Relaxed surfaces of Ag9Sr3S8 (P-3m1)

Miller indices refer to the conventional cell with roughly a = 8.5 Å, c = 7.0 Å. A slab's termination, or an adsorbate's site, needn't be the most stable one. Unless it was free, the lattice is the bulk crystal's, which may come from another functional.

A (02-21) slab (27 Ag, 24 S and 9 Sr atoms), relaxed in r2SCAN with the first 20 atoms held:
60
Lattice="8.4544 0 0 -4.2272 15.8343 0 0 0 23.8056" pbc="T T F"
Ag 2.086 1.784 10.946
Ag 6.368 1.784 10.946
Ag 0 9.68 10.988
Ag 4.227 9.679 10.952
S 0 0.367 11.575
S 4.227 0.402 11.619
S -2.094 8.268 11.605
S 2.094 8.268 11.605
Ag 0 6.224 11.903
Sr 4.227 6.224 11.903
Sr -2.114 14.142 11.903
Sr 2.114 14.142 11.903
S 2.094 4.18 12.2
S 6.36 4.18 12.2
S 4.227 12.047 12.187
S 0 12.082 12.23
Ag 0 2.769 12.818
Ag 4.227 2.77 12.854
Ag -2.086 10.664 12.86
Ag 2.086 10.664 12.86
S 2.011 1.762 8.286
S 0.014 5.777 8.261
S 4.268 9.812 8.304
S 0.062 9.983 8.346
S 5.84 2.343 8.421
Ag -0.243 2.512 8.394
Ag 2.257 11.248 8.416
Ag -2.155 11.211 8.452
Sr -2.002 7.853 8.65
Sr 0.032 15.819 8.625
Ag 3.568 3.63 8.692
Sr 2.112 7.797 8.687
S -2.023 13.728 8.861
S 2.169 13.812 8.858
S 4.336 5.906 8.968
Ag -3.967 15.554 9.001
Ag 6.627 4.638 9.649
Ag 0.083 12.47 9.676
Ag 4.268 12.699 9.68
Ag 1.201 4.622 9.984
Ag -1.201 7.827 13.822
Ag -0.041 15.584 14.125
Ag 4.144 15.813 14.129
Ag 1.827 7.811 14.156
S 4.118 6.543 14.838
Ag -0.26 12.729 14.804
S 2.058 14.471 14.947
S -2.204 14.555 14.944
Sr 6.342 4.652 15.118
Ag 4.886 8.819 15.114
Sr 2.002 4.596 15.156
Sr 4.195 12.464 15.18
Ag 2.155 1.237 15.354
Ag 6.197 1.201 15.389
Ag 0.243 9.937 15.412
S 2.615 10.106 15.384
S -0.062 2.466 15.459
S 4.187 2.637 15.502
S -0.014 6.672 15.545
S -2.011 10.686 15.519

A (02-21) slab (27 Ag, 24 S and 9 Sr atoms), relaxed in r2SCAN with the first 32 atoms held:
60
Lattice="8.4544 0 0 -4.2272 15.8343 0 0 0 23.8056" pbc="T T F"
S 2.011 1.762 7.036
S 0.014 5.777 7.011
Ag -0.243 2.512 7.144
S 4.268 9.812 7.054
S 0.062 9.983 7.096
S 5.84 2.343 7.171
Ag -2.155 11.211 7.202
Ag 2.257 11.248 7.166
Ag 3.568 3.63 7.442
Sr 2.112 7.797 7.437
Sr -2.002 7.853 7.4
Sr 0.032 15.819 7.375
S -2.023 13.728 7.611
S 2.169 13.812 7.608
S 4.336 5.906 7.718
Ag -3.967 15.554 7.751
Ag 6.627 4.638 8.399
Ag 0.083 12.47 8.426
Ag 4.268 12.699 8.43
Ag 1.201 4.622 8.734
Ag 2.086 1.784 9.696
Ag 6.368 1.784 9.696
Ag 0 9.68 9.738
Ag 4.227 9.679 9.702
S 0 0.367 10.325
S 4.227 0.402 10.369
S -2.094 8.268 10.355
S 2.094 8.268 10.355
Ag 0 6.224 10.653
Sr 4.227 6.224 10.653
Sr -2.114 14.142 10.653
Sr 2.114 14.142 10.653
S 0.017 12.039 10.948
S 2.072 4.126 10.979
S 6.417 4.228 10.999
S 4.234 12.041 10.986
Ag 4.318 2.634 11.766
Ag -0.061 2.691 11.758
Ag -2.196 10.498 11.819
Ag 1.987 10.669 11.888
Ag -1.206 7.813 12.578
Ag 1.838 7.815 12.886
Ag -0.029 15.506 12.926
Ag 4.166 15.81 12.879
Ag -0.439 12.605 13.45
S 4.12 6.545 13.588
S 2.108 14.507 13.691
S -2.208 14.553 13.709
Sr 2.005 4.607 13.912
Sr 6.353 4.678 13.919
Ag 4.877 8.809 13.926
Sr 4.181 12.466 13.971
Ag 2.177 1.242 14.118
Ag 6.203 1.218 14.133
S -0.046 2.479 14.334
S 4.197 2.66 14.349
S 0 6.711 14.323
Ag 0.22 9.86 14.271
S 2.609 10.083 14.285
S -2.032 10.67 14.419

A (02-21) slab with CO2H added as an adsorbate (27 Ag, 1 C, 1 H, 2 O, 24 S and 9 Sr atoms), relaxed in r2SCAN with the first 32 atoms held:
64
Lattice="8.4544 0 0 -4.2272 15.8343 0 0 0 23.8056" pbc="T T F"
S 2.011 1.762 7.036
S 0.014 5.777 7.011
Ag -0.243 2.512 7.144
S 4.268 9.812 7.054
S 0.062 9.983 7.096
S 5.84 2.343 7.171
Ag -2.155 11.211 7.202
Ag 2.257 11.248 7.166
Ag 3.568 3.63 7.442
Sr 2.112 7.797 7.437
Sr -2.002 7.853 7.4
Sr 0.032 15.819 7.375
S -2.023 13.728 7.611
S 2.169 13.812 7.608
S 4.336 5.906 7.718
Ag -3.967 15.554 7.751
Ag 6.627 4.638 8.399
Ag 0.083 12.47 8.426
Ag 4.268 12.699 8.43
Ag 1.201 4.622 8.734
Ag 2.086 1.784 9.696
Ag 6.368 1.784 9.696
Ag 0 9.68 9.738
Ag 4.227 9.679 9.702
S 0 0.367 10.325
S 4.227 0.402 10.369
S -2.094 8.268 10.355
S 2.094 8.268 10.355
Ag 0 6.224 10.653
Sr 4.227 6.224 10.653
Sr -2.114 14.142 10.653
Sr 2.114 14.142 10.653
S 2.097 4.134 10.99
S 6.44 4.249 11.03
S -0.007 12.036 10.992
S 4.197 12.031 11.078
Ag -2.122 10.648 11.486
Ag 4.348 2.647 11.76
Ag -0.046 2.69 11.78
Ag 2.197 10.444 11.947
Ag 1.401 7.627 12.573
Ag -1.679 7.566 12.688
Ag 0.032 15.521 12.935
Ag -4.149 15.799 12.855
Ag 0.612 12.615 13.391
S 4.348 6.665 13.606
S -2.114 14.538 13.646
S 2.22 14.625 13.716
Sr 2.149 4.623 13.913
Sr 6.401 4.594 13.982
Ag 6.313 1.295 14.089
Ag 3.486 8.85 14.108
Ag 2.227 1.213 14.154
Sr 4.209 12.551 14.168
S 0.026 6.664 14.342
S 0.06 2.533 14.362
S 4.248 2.643 14.36
Ag 0.002 9.21 14.412
S -2.222 10.329 14.59
S 1.974 10.707 14.585
C -2.02 11.52 15.891
H -0.159 11.116 16.031
O -2.959 12.212 16.263
O -0.836 11.664 16.472

A (02-21) slab with CO2H added as an adsorbate (27 Ag, 1 C, 1 H, 2 O, 24 S and 9 Sr atoms), relaxed in r2SCAN with the first 32 atoms held:
64
Lattice="8.4544 0 0 -4.2272 15.8343 0 0 0 23.8056" pbc="T T F"
S 2.011 1.762 7.036
S 0.014 5.777 7.011
Ag -0.243 2.512 7.144
S 4.268 9.812 7.054
S 0.062 9.983 7.096
S 5.84 2.343 7.171
Ag -2.155 11.211 7.202
Ag 2.257 11.248 7.166
Ag 3.568 3.63 7.442
Sr 2.112 7.797 7.437
Sr -2.002 7.853 7.4
Sr 0.032 15.819 7.375
S -2.023 13.728 7.611
S 2.169 13.812 7.608
S 4.336 5.906 7.718
Ag -3.967 15.554 7.751
Ag 6.627 4.638 8.399
Ag 0.083 12.47 8.426
Ag 4.268 12.699 8.43
Ag 1.201 4.622 8.734
Ag 2.086 1.784 9.696
Ag 6.368 1.784 9.696
Ag 0 9.68 9.738
Ag 4.227 9.679 9.702
S 0 0.367 10.325
S 4.227 0.402 10.369
S -2.094 8.268 10.355
S 2.094 8.268 10.355
Ag 0 6.224 10.653
Sr 4.227 6.224 10.653
Sr -2.114 14.142 10.653
Sr 2.114 14.142 10.653
S 2.103 4.14 10.992
S 6.446 4.252 11.018
S 0.035 12.05 11.011
S 4.197 12.057 11.053
Ag -2.122 10.718 11.262
Ag 4.344 2.624 11.774
Ag -0.035 2.699 11.765
Ag 2.172 10.498 11.982
Ag 1.287 7.698 12.552
Ag -1.688 7.655 12.741
Ag 0.051 15.503 12.947
Ag -4.177 15.831 12.858
S 4.386 6.638 13.609
Ag 0.488 12.579 13.56
S -2.122 14.619 13.657
S 2.218 14.582 13.714
Sr 6.422 4.599 13.948
Sr 2.15 4.66 13.903
Ag 3.475 8.777 14.044
Ag 2.248 1.273 14.103
Ag 6.303 1.279 14.098
Sr 4.327 12.566 14.122
S -1.583 10.865 14.342
S 0.057 2.548 14.355
S 4.265 2.679 14.374
S 0.004 6.691 14.394
S 2.205 10.717 14.598
Ag 0.326 9.112 14.741
C -2.042 11.239 15.982
O -2.984 11.962 16.295
O -1.274 10.664 16.921
H -1.618 10.958 17.779

A (02-21) slab (27 Ag, 24 S and 9 Sr atoms), relaxed in r2SCAN with the first 32 atoms held:
60
Lattice="8.4544 0 0 -4.2272 15.8343 0 0 0 23.8056" pbc="T T F"
S 2.011 1.762 7.036
S 0.014 5.777 7.011
Ag -0.243 2.512 7.144
S 4.268 9.812 7.054
S 0.062 9.983 7.096
S 5.84 2.343 7.171
Ag -2.155 11.211 7.202
Ag 2.257 11.248 7.166
Ag 3.568 3.63 7.442
Sr 2.112 7.797 7.437
Sr -2.002 7.853 7.4
Sr 0.032 15.819 7.375
S -2.023 13.728 7.611
S 2.169 13.812 7.608
S 4.336 5.906 7.718
Ag -3.967 15.554 7.751
Ag 6.627 4.638 8.399
Ag 0.083 12.47 8.426
Ag 4.268 12.699 8.43
Ag 1.201 4.622 8.734
Ag 2.086 1.784 9.696
Ag 6.368 1.784 9.696
Ag 0 9.68 9.738
Ag 4.227 9.679 9.702
S 0 0.367 10.325
S 4.227 0.402 10.369
S -2.094 8.268 10.355
S 2.094 8.268 10.355
Ag 0 6.224 10.653
Sr 4.227 6.224 10.653
Sr -2.114 14.142 10.653
Sr 2.114 14.142 10.653
S 2.096 4.128 10.979
S 6.444 4.226 10.997
S -0.012 12.039 10.952
S 4.227 12.04 10.986
Ag 4.344 2.64 11.763
Ag -0.033 2.691 11.757
Ag 2.195 10.51 11.825
Ag -2 10.649 11.867
Ag 1.238 7.802 12.586
Ag -1.81 7.801 12.868
Ag 0.034 15.505 12.932
Ag -4.152 15.806 12.879
Ag 0.473 12.596 13.446
S 4.322 6.548 13.583
S -2.107 14.515 13.683
S 2.215 14.563 13.706
Sr 6.447 4.626 13.932
Sr 2.098 4.667 13.906
Ag 3.608 8.822 13.935
Sr 4.278 12.468 13.973
Ag 2.258 1.223 14.131
Ag 6.284 1.264 14.081
Ag -0.2 9.845 14.249
S 0.054 2.481 14.332
S 4.256 2.664 14.347
S 0.013 6.713 14.325
S -2.585 10.1 14.283
S 2.049 10.663 14.434

A (02-21) slab with CO2H added as an adsorbate (27 Ag, 1 C, 1 H, 2 O, 24 S and 9 Sr atoms), relaxed in r2SCAN with the first 32 atoms held:
64
Lattice="8.4544 0 0 -4.2272 15.8343 0 0 0 23.8056" pbc="T T F"
S 2.011 1.762 7.036
S 0.014 5.777 7.011
Ag -0.243 2.512 7.144
S 4.268 9.812 7.054
S 0.062 9.983 7.096
S 5.84 2.343 7.171
Ag -2.155 11.211 7.202
Ag 2.257 11.248 7.166
Ag 3.568 3.63 7.442
Sr 2.112 7.797 7.437
Sr -2.002 7.853 7.4
Sr 0.032 15.819 7.375
S -2.023 13.728 7.611
S 2.169 13.812 7.608
S 4.336 5.906 7.718
Ag -3.967 15.554 7.751
Ag 6.627 4.638 8.399
Ag 0.083 12.47 8.426
Ag 4.268 12.699 8.43
Ag 1.201 4.622 8.734
Ag 2.086 1.784 9.696
Ag 6.368 1.784 9.696
Ag 0 9.68 9.738
Ag 4.227 9.679 9.702
S 0 0.367 10.325
S 4.227 0.402 10.369
S -2.094 8.268 10.355
S 2.094 8.268 10.355
Ag 0 6.224 10.653
Sr 4.227 6.224 10.653
Sr -2.114 14.142 10.653
Sr 2.114 14.142 10.653
S 2.177 4.078 10.938
S 6.317 4.145 10.977
S 0.027 12.044 10.951
S 4.239 12.032 11.013
Ag 4.307 2.558 11.804
Ag -0.002 3.056 11.751
Ag 2.066 10.625 11.788
Ag -2.303 10.376 11.859
Ag 0.018 0.201 12.809
Ag 6.393 7.681 12.911
Ag 2.147 7.89 12.969
S 0.072 6.566 13.243
Ag -0.732 12.278 13.365
Ag 0.019 14.995 13.616
S 4.251 6.587 13.655
S -2.286 14.5 13.707
S 2.321 14.557 13.663
Ag -0.03 9.357 13.941
Sr 4.164 12.412 14.023
Ag 2.344 1.171 14.075
Ag 6.151 1.168 14.093
S 0.039 2.361 14.205
Sr 6.455 4.612 14.249
Ag 4.355 9.068 14.158
Sr 2.069 4.634 14.269
S 4.253 2.649 14.376
S 2.204 10.313 14.351
S -2.119 10.486 14.543
O -1.081 5.083 16.385
O 1.157 5.085 16.409
C 0.032 5.202 16.952
H 0.021 5.433 18.032

A (02-21) slab (27 Ag, 24 S and 9 Sr atoms), relaxed in r2SCAN with the first 32 atoms held:
60
Lattice="8.4544 0 0 -4.2272 15.8343 0 0 0 23.8056" pbc="T T F"
S 2.011 1.762 7.036
S 0.014 5.777 7.011
Ag -0.243 2.512 7.144
S 4.268 9.812 7.054
S 0.062 9.983 7.096
S 5.84 2.343 7.171
Ag -2.155 11.211 7.202
Ag 2.257 11.248 7.166
Ag 3.568 3.63 7.442
Sr 2.112 7.797 7.437
Sr -2.002 7.853 7.4
Sr 0.032 15.819 7.375
S -2.023 13.728 7.611
S 2.169 13.812 7.608
S 4.336 5.906 7.718
Ag -3.967 15.554 7.751
Ag 6.627 4.638 8.399
Ag 0.083 12.47 8.426
Ag 4.268 12.699 8.43
Ag 1.201 4.622 8.734
Ag 2.086 1.784 9.696
Ag 6.368 1.784 9.696
Ag 0 9.68 9.738
Ag 4.227 9.679 9.702
S 0 0.367 10.325
S 4.227 0.402 10.369
S -2.094 8.268 10.355
S 2.094 8.268 10.355
Ag 0 6.224 10.653
Sr 4.227 6.224 10.653
Sr -2.114 14.142 10.653
Sr 2.114 14.142 10.653
S 0.014 12.042 10.936
S 2.096 4.125 10.971
S 6.396 4.23 10.998
S 4.221 12.023 11.005
Ag -0.049 2.782 11.69
Ag 4.298 2.502 11.814
Ag -2.321 10.398 11.875
Ag 1.859 10.662 11.987
Ag -1.298 7.723 12.595
Ag -0.019 0.117 12.848
Ag 1.767 7.722 12.812
Ag -0.658 12.258 13.382
S 4.1 6.475 13.579
Ag -0.013 15.01 13.625
S -2.307 14.474 13.717
S 2.281 14.519 13.703
Sr 1.991 4.56 13.911
Sr 6.347 4.629 13.918
Ag 4.755 8.749 13.96
Sr 4.147 12.354 14.005
Ag 2.274 1.157 14.104
Ag 6.128 1.172 14.098
S -0.033 2.411 14.274
S -0.017 6.676 14.343
S 2.5 10.024 14.315
S 4.199 2.655 14.379
Ag 0.12 9.605 14.379
S -2.117 10.525 14.556
